Relaxed structures: Pmc21 ScAlN2(100) [wurtzite (11-20)] on R-3c CaCO3(10-11)

2 cells of ScAlN2(100) on 2 of CaCO3(10-11), with [001] along [1-210]; the film is strained by +1.5% and −2.3% in the plane and +0.7% along its normal. The learned potential PET-MAD placed the film on the substrate, for up to three pairs of terminations. DFT then relaxed up to 6 Å on each side of the interface, with the rest of the substrate held and the rest of the film rigid, and the same atoms of each slab alone.

The interface (24 Al, 18 C, 18 Ca, 48 N, 54 O and 24 Sc atoms), relaxed in r2SCAN+rVV10:
186
Lattice="5.0064 0 0 0 11.5553 0 0 0 51.2" pbc="T T F"
O 2.777 4.423 6.617
O 0.807 1.594 6.928
Ca 0.015 3.711 6.919
O 3.828 0.599 7.093
C 5.005 0.746 7.507
C 2.392 5.277 7.487
O 1.149 5.644 7.493
O 3.205 5.734 8.387
O 0.44 0.129 8.566
Ca 2.389 1.366 8.613
O 1.853 8.537 8.624
Ca 4.971 7.295 8.659
O 4.02 3.015 8.846
O 1.138 3.311 9.413
C 2.484 8.922 9.645
O 3.779 8.967 9.646
C 4.897 3.31 9.73
Ca 2.491 4.878 10.638
O 0.688 6.367 10.645
Ca 0.004 10.665 10.623
O 3.183 0.581 10.656
O 1.867 9.273 10.731
O 4.508 3.661 10.894
C 2.521 0.836 11.727
O 1.236 0.862 11.683
C 0.02 6.605 11.724
O 3.743 6.588 11.696
O 3.149 1.088 12.816
Ca 0 2.524 12.783
O 1.858 3.96 12.75
O 0.645 6.866 12.816
Ca 2.503 8.302 12.783
O 4.361 9.738 12.75
C 2.503 4.24 13.832
O 3.794 4.24 13.832
C 0 10.017 13.832
O 1.291 10.017 13.832
O 0.645 1.613 14.849
O 3.149 7.391 14.849
Ca 2.503 0.177 14.882
O 1.858 4.519 14.915
Ca 0 5.955 14.882
O 4.361 10.297 14.915
C 0 1.893 15.931
O 3.716 1.893 15.931
O 1.212 7.671 15.931
C 2.503 7.671 15.931
O 4.361 5.045 16.948
O 1.858 10.822 16.948
O 0.645 2.173 17.014
Ca 2.503 3.609 16.981
O 3.149 7.95 17.014
Ca 0 9.386 16.981
C 0 5.324 18.03
O 1.291 5.324 18.03
C 2.503 11.102 18.03
O 3.794 11.102 18.03
O 3.149 2.698 19.047
O 0.645 8.476 19.047
Ca 0 1.262 19.08
O 4.361 5.604 19.113
Ca 2.503 7.04 19.08
O 1.858 11.381 19.113
O 1.23 2.933 20.148
C 2.519 2.908 20.159
O 3.756 8.607 20.205
C 0.035 8.674 20.175
O 4.367 0.213 21.049
O 1.81 6.032 20.999
Ca 2.547 10.388 21.033
Ca 4.981 4.578 21.123
O 0.689 8.944 21.247
O 3.163 3.095 21.255
O 1.349 0.522 21.989
C 0.058 0.588 22.073
C 2.36 6.341 22.103
O 3.62 6.099 22.312
O 4.526 1.014 23.132
O 1.671 6.804 23.084
O 2.789 9.675 23.239
O 1 3.813 23.354
Ca 2.423 1.854 23.482
Ca 0.574 8.702 23.748
Ca 3.033 5.503 24.446
C 2.836 10.095 24.446
C 0.449 4.028 24.477
O 4.283 3.532 24.777
O 1.939 10.907 24.872
O 3.77 9.575 25.193
O 0.993 4.9 25.27
N 1.85 2.257 25.936
N 1.503 8.04 26.054
N 4.348 0.713 26.197
N 3.99 6.512 26.203
Al 1.13 0.577 26.259
Al 3.632 2.338 26.315
Al 3.323 8.194 26.407
Al 0.783 6.4 26.456
Sc 1.132 3.32 27.677
Sc 1.03 9.154 27.8
Sc 3.651 11.192 27.76
N 3.967 3.349 27.862
N 1.387 5.433 27.943
Sc 3.521 5.398 27.888
N 3.908 9.083 27.939
N 1.492 11.202 27.881
N 1.615 2.352 29.443
Al 1.004 0.573 29.503
N 4.128 0.667 29.498
Al 3.504 2.423 29.507
N 4.093 6.455 29.526
N 1.581 8.104 29.489
Al 0.961 6.349 29.561
Al 3.461 8.211 29.552
N 3.914 3.32 31.177
Sc 1.062 3.364 31.177
N 1.412 5.45 31.177
Sc 3.567 5.406 31.178
Sc 1.062 9.142 31.177
N 3.914 9.098 31.177
N 1.412 11.227 31.177
Sc 3.567 11.184 31.178
Al 0.985 0.567 32.85
N 1.613 2.327 32.85
Al 0.985 6.344 32.85
N 1.613 8.105 32.85
N 4.117 0.666 32.851
Al 3.488 2.426 32.851
N 4.117 6.443 32.851
Al 3.488 8.204 32.851
N 3.914 3.32 34.523
Sc 1.062 3.364 34.523
N 1.412 5.45 34.523
Sc 3.567 5.406 34.524
Sc 1.062 9.142 34.523
N 3.914 9.098 34.523
N 1.412 11.227 34.523
Sc 3.567 11.184 34.524
Al 0.985 0.567 36.196
N 4.117 0.666 36.197
N 1.613 2.327 36.196
Al 3.488 2.426 36.197
Al 0.985 6.344 36.196
N 4.117 6.443 36.197
N 1.613 8.105 36.196
Al 3.488 8.204 36.197
N 3.914 3.32 37.869
Sc 1.062 3.364 37.869
N 1.412 5.45 37.869
Sc 3.567 5.406 37.869
Sc 1.062 9.142 37.869
N 3.914 9.098 37.869
N 1.412 11.227 37.869
Sc 3.567 11.184 37.869
Al 0.985 0.567 39.541
N 4.117 0.666 39.543
N 1.613 2.327 39.541
Al 3.488 2.426 39.543
Al 0.985 6.344 39.541
N 4.117 6.443 39.543
N 1.613 8.105 39.541
Al 3.488 8.204 39.543
N 3.922 3.318 41.19
Sc 1.072 3.364 41.216
Sc 3.576 5.408 41.218
N 1.42 5.456 41.191
Sc 1.072 9.141 41.216
N 3.922 9.096 41.19
N 1.42 11.233 41.191
Sc 3.576 11.186 41.218
Al 1.024 0.539 42.884
N 4.136 0.673 42.926
N 1.635 2.324 42.925
Al 3.527 2.459 42.884
Al 1.024 6.316 42.884
N 4.136 6.451 42.926
N 1.635 8.102 42.925
Al 3.527 8.237 42.884
N 4.007 3.419 44.439
N 1.506 5.358 44.441
N 4.007 9.197 44.439
N 1.506 11.136 44.441
Sc 1.096 3.386 44.573
Sc 3.6 5.392 44.575
Sc 1.096 9.164 44.573
Sc 3.6 11.169 44.575

The strained slab of Pmc21 ScAlN2(100) [wurtzite (11-20)] alone (24 Al, 48 N and 24 Sc atoms), relaxed in r2SCAN+rVV10:
96
Lattice="5.0064 0 0 0 11.5553 0 0 0 32" pbc="T T F"
N 4.164 0.565 6.795
N 1.661 2.297 6.794
N 4.164 6.343 6.795
N 1.661 8.075 6.794
Al 0.911 0.702 7.078
Al 3.414 2.161 7.078
Al 0.912 6.479 7.078
Al 3.414 7.938 7.078
Sc 1.078 3.338 8.425
Sc 3.581 5.301 8.425
Sc 1.078 9.116 8.425
Sc 3.581 11.079 8.425
N 3.946 3.234 8.513
N 1.442 5.406 8.512
N 3.946 9.012 8.513
N 1.442 11.184 8.512
N 4.109 0.591 10.128
N 1.605 2.271 10.128
N 4.109 6.369 10.128
N 1.605 8.049 10.128
Al 0.982 0.514 10.167
Al 3.484 2.348 10.167
Al 0.982 6.292 10.167
Al 3.484 8.126 10.167
Sc 1.063 3.299 11.809
N 3.915 3.255 11.809
Sc 3.569 5.341 11.81
N 1.413 5.385 11.809
N 3.915 9.033 11.809
Sc 1.063 9.077 11.809
Sc 3.569 11.118 11.81
N 1.413 11.162 11.809
Al 0.986 0.501 13.482
N 4.118 0.601 13.483
N 1.614 2.262 13.482
Al 3.489 2.361 13.483
Al 0.986 6.279 13.482
N 4.118 6.378 13.483
N 1.614 8.04 13.482
Al 3.489 8.138 13.483
Sc 1.063 3.299 15.155
N 3.915 3.255 15.155
Sc 3.569 5.341 15.155
N 1.413 5.385 15.155
N 3.915 9.033 15.155
Sc 1.063 9.077 15.155
Sc 3.569 11.118 15.155
N 1.413 11.162 15.155
Al 0.986 0.501 16.828
N 4.118 0.601 16.829
N 1.614 2.262 16.828
Al 3.489 2.361 16.829
Al 0.986 6.279 16.828
N 4.118 6.378 16.829
N 1.614 8.04 16.828
Al 3.489 8.138 16.829
Sc 1.063 3.299 18.501
N 3.915 3.255 18.501
Sc 3.569 5.341 18.501
N 1.413 5.385 18.501
N 3.915 9.033 18.501
Sc 1.063 9.077 18.501
Sc 3.569 11.118 18.501
N 1.413 11.162 18.501
Al 0.986 0.501 20.174
N 4.118 0.601 20.175
N 1.614 2.262 20.174
Al 3.489 2.361 20.175
Al 0.986 6.279 20.174
N 4.118 6.378 20.175
N 1.614 8.04 20.174
Al 3.489 8.138 20.175
Sc 1.073 3.299 21.848
N 3.923 3.253 21.822
N 1.421 5.391 21.823
N 3.923 9.031 21.822
Sc 1.073 9.076 21.848
N 1.421 11.168 21.823
Sc 3.577 5.343 21.85
Sc 3.577 11.121 21.85
Al 1.025 0.474 23.516
Al 3.529 2.394 23.516
Al 1.025 6.251 23.516
Al 3.529 8.172 23.516
N 4.138 0.608 23.558
N 1.636 2.259 23.557
N 4.138 6.386 23.558
N 1.636 8.037 23.557
N 4.008 3.354 25.071
N 1.507 5.293 25.073
N 4.008 9.132 25.071
N 1.507 11.07 25.073
Sc 1.097 3.321 25.205
Sc 3.601 5.327 25.207
Sc 1.097 9.099 25.205
Sc 3.601 11.104 25.207

The interface (24 Al, 18 C, 18 Ca, 48 N, 54 O and 24 Sc atoms), relaxed in r2SCAN+rVV10:
186
Lattice="5.0064 0 0 0 11.5553 0 0 0 51.84" pbc="T T F"
O 2.777 4.423 6.551
O 0.807 1.594 6.862
Ca 0.015 3.711 6.853
O 3.828 0.599 7.027
C 5.005 0.746 7.441
C 2.392 5.277 7.421
O 1.149 5.644 7.427
O 3.205 5.734 8.321
O 0.44 0.129 8.5
Ca 2.389 1.366 8.547
Ca 4.971 7.295 8.594
O 1.853 8.537 8.558
O 4.02 3.015 8.78
O 1.138 3.311 9.347
C 2.484 8.922 9.579
O 3.779 8.967 9.58
C 4.897 3.31 9.664
O 3.183 0.581 10.59
Ca 2.491 4.878 10.572
O 0.688 6.367 10.579
Ca 0.004 10.665 10.557
O 1.867 9.273 10.665
O 4.508 3.661 10.828
O 1.236 0.862 11.617
O 3.743 6.588 11.63
C 2.521 0.836 11.661
C 0.02 6.605 11.658
O 3.149 1.088 12.75
Ca 0 2.524 12.717
O 1.858 3.96 12.684
O 0.645 6.866 12.75
Ca 2.503 8.302 12.717
O 4.361 9.738 12.684
C 2.503 4.24 13.767
O 3.794 4.24 13.767
C 0 10.017 13.767
O 1.291 10.017 13.767
Ca 2.503 0.177 14.816
O 0.645 1.613 14.783
O 1.858 4.519 14.849
Ca 0 5.955 14.816
O 3.149 7.391 14.783
O 4.361 10.297 14.849
C 0 1.893 15.865
O 3.716 1.893 15.865
O 1.212 7.671 15.865
C 2.503 7.671 15.865
O 0.645 2.173 16.948
Ca 2.503 3.609 16.915
O 4.361 5.045 16.882
O 3.149 7.95 16.948
Ca 0 9.386 16.915
O 1.858 10.822 16.882
C 0 5.324 17.964
O 1.291 5.324 17.964
C 2.503 11.102 17.964
O 3.794 11.102 17.964
Ca 0 1.262 19.014
O 3.149 2.698 18.981
O 4.361 5.604 19.047
Ca 2.503 7.04 19.014
O 0.645 8.476 18.981
O 1.858 11.381 19.047
C 2.533 2.94 20.085
O 1.248 2.97 20.121
O 3.742 8.638 20.118
C 0.021 8.65 20.096
O 2.087 5.847 20.91
O 4.306 0.258 21.032
Ca 2.475 10.396 21.048
Ca 0 4.676 21.144
O 3.21 3.143 21.168
O 0.688 8.824 21.179
O 1.264 0.517 22.032
C 4.975 0.557 22.104
C 2.407 6.208 22.091
O 3.643 6.162 22.491
O 1.497 6.532 22.924
O 3.186 9.555 23.036
Ca 2.465 2.077 23.123
O 4.402 0.902 23.174
Ca 4.932 8.147 23.332
O 0.686 3.669 23.374
C 2.502 9.17 24.052
C 4.909 4.082 24.299
O 1.357 9.614 24.313
O 3.724 3.586 24.474
Ca 2.638 5.658 24.8
O 3.06 8.22 24.787
O 0.251 5.112 25.003
Sc 0.268 0.286 26.819
Sc 2.805 2.328 26.882
Sc 2.627 8.097 26.933
N 3.203 0.361 27.02
N 0.712 2.263 27.014
Sc 0.14 6.01 27
N 3.009 6.04 26.994
N 0.592 7.949 27.119
N 0.777 10.791 28.488
Al 0.174 3.193 28.593
N 3.291 3.358 28.551
N 0.747 4.97 28.614
Al 2.617 5.113 28.625
Al 0.126 9.021 28.593
N 3.257 9.163 28.55
Al 2.667 10.941 28.559
Sc 0.221 0.262 30.212
Sc 2.724 2.306 30.241
Sc 2.702 8.118 30.241
N 3.069 0.226 30.262
N 0.569 2.344 30.281
N 3.057 6.022 30.266
Sc 0.203 6.076 30.26
N 0.555 8.164 30.279
Al 0.118 3.265 31.918
N 3.249 3.364 31.919
N 0.746 5.025 31.918
Al 2.62 5.124 31.919
Al 0.118 9.042 31.918
N 3.249 9.141 31.919
N 0.746 10.803 31.918
Al 2.62 10.902 31.919
N 3.046 0.241 33.592
Sc 0.194 0.284 33.592
Sc 2.7 2.326 33.592
N 0.545 2.37 33.591
N 3.046 6.018 33.592
Sc 0.194 6.062 33.592
N 0.545 8.148 33.591
Sc 2.7 8.104 33.592
Al 0.118 3.265 35.264
N 3.249 3.364 35.265
N 0.746 5.025 35.264
Al 2.62 5.124 35.265
Al 0.118 9.042 35.264
N 3.249 9.141 35.265
N 0.746 10.803 35.264
Al 2.62 10.902 35.265
N 3.046 0.241 36.938
Sc 0.194 0.284 36.937
Sc 2.7 2.326 36.938
N 0.545 2.37 36.937
N 3.046 6.018 36.938
Sc 0.194 6.062 36.937
N 0.545 8.148 36.937
Sc 2.7 8.104 36.938
Al 0.118 3.265 38.61
N 3.249 3.364 38.611
N 0.746 5.025 38.61
Al 2.62 5.124 38.611
Al 0.118 9.042 38.61
N 3.249 9.141 38.611
N 0.746 10.803 38.61
Al 2.62 10.902 38.611
N 3.046 0.241 40.283
Sc 0.194 0.284 40.283
Sc 2.7 2.326 40.283
N 0.545 2.37 40.283
N 3.046 6.018 40.283
Sc 0.194 6.062 40.283
N 0.545 8.148 40.283
Sc 2.7 8.104 40.283
Al 0.12 3.275 41.92
Al 2.623 5.113 41.921
Al 0.12 9.053 41.92
Al 2.623 10.891 41.921
N 3.25 3.357 41.971
N 0.747 5.032 41.971
N 3.25 9.134 41.971
N 0.747 10.81 41.971
N 3.076 0.222 43.58
N 0.574 2.392 43.58
N 3.076 5.999 43.58
N 0.574 8.17 43.58
Sc 0.205 0.322 43.666
Sc 2.709 2.291 43.667
Sc 0.205 6.099 43.666
Sc 2.709 8.069 43.667
Al 0.041 3.475 44.994
Al 2.544 4.916 44.994
Al 0.041 9.253 44.994
Al 2.544 10.694 44.994
N 3.297 3.326 45.3
N 0.794 5.065 45.3
N 3.297 9.104 45.3
N 0.794 10.842 45.3

The strained slab of Pmc21 ScAlN2(100) [wurtzite (11-20)] alone (24 Al, 48 N and 24 Sc atoms), relaxed in r2SCAN+rVV10:
96
Lattice="5.0064 0 0 0 11.5553 0 0 0 32" pbc="T T F"
Sc 0.266 0.285 6.812
Sc 2.769 2.301 6.812
Sc 0.267 6.062 6.812
Sc 2.77 8.078 6.812
N 3.195 0.333 6.949
N 0.691 2.253 6.95
N 3.196 6.11 6.949
N 0.692 8.03 6.949
N 3.31 3.358 8.45
N 0.808 5.005 8.45
N 3.311 9.136 8.45
N 0.808 10.783 8.449
Al 0.192 3.228 8.496
Al 2.696 5.137 8.496
Al 0.192 9.005 8.496
Al 2.695 10.914 8.496
Sc 0.253 0.275 10.145
Sc 2.757 2.312 10.146
Sc 0.254 6.052 10.145
Sc 2.757 8.09 10.146
N 3.107 0.225 10.179
N 0.604 2.362 10.179
N 3.107 6.002 10.179
N 0.604 8.14 10.179
Al 0.16 3.253 11.825
N 3.292 3.352 11.826
N 0.788 5.013 11.825
Al 2.663 5.112 11.826
Al 0.16 9.031 11.825
N 3.292 9.13 11.826
N 0.788 10.791 11.825
Al 2.663 10.89 11.826
N 3.089 0.229 13.499
Sc 0.237 0.273 13.499
Sc 2.743 2.315 13.499
N 0.587 2.359 13.499
N 3.089 6.007 13.499
Sc 0.237 6.051 13.499
N 0.587 8.136 13.499
Sc 2.743 8.092 13.499
Al 0.16 3.253 15.171
N 3.292 3.352 15.172
N 0.788 5.013 15.171
Al 2.663 5.112 15.172
Al 0.16 9.031 15.171
N 3.292 9.13 15.172
N 0.788 10.791 15.171
Al 2.663 10.89 15.172
N 3.089 0.229 16.845
Sc 0.237 0.273 16.845
Sc 2.743 2.315 16.845
N 0.587 2.359 16.845
N 3.089 6.007 16.845
Sc 0.237 6.051 16.845
N 0.587 8.136 16.845
Sc 2.743 8.092 16.845
Al 0.16 3.253 18.517
N 3.292 3.352 18.518
N 0.788 5.013 18.517
Al 2.663 5.112 18.518
Al 0.16 9.031 18.517
N 3.292 9.13 18.518
N 0.788 10.791 18.517
Al 2.663 10.89 18.518
N 3.089 0.229 20.191
Sc 0.237 0.273 20.191
Sc 2.743 2.315 20.191
N 0.587 2.359 20.191
N 3.089 6.007 20.191
Sc 0.237 6.051 20.191
N 0.587 8.136 20.191
Sc 2.743 8.092 20.191
Al 0.162 3.264 21.827
Al 2.666 5.102 21.828
Al 0.162 9.041 21.827
Al 2.666 10.879 21.828
N 3.293 3.345 21.878
N 0.789 5.021 21.878
N 3.293 9.123 21.878
N 0.789 10.798 21.878
N 3.119 0.21 23.488
N 0.616 2.38 23.488
N 3.119 5.988 23.488
N 0.616 8.158 23.488
Sc 0.248 0.31 23.573
Sc 2.752 2.28 23.575
Sc 0.248 6.088 23.573
Sc 2.752 8.057 23.575
Al 0.083 3.464 24.901
Al 2.587 4.904 24.901
Al 0.083 9.241 24.901
Al 2.587 10.682 24.901
N 3.34 3.315 25.207
N 0.837 5.053 25.208
N 3.34 9.092 25.207
N 0.837 10.831 25.208
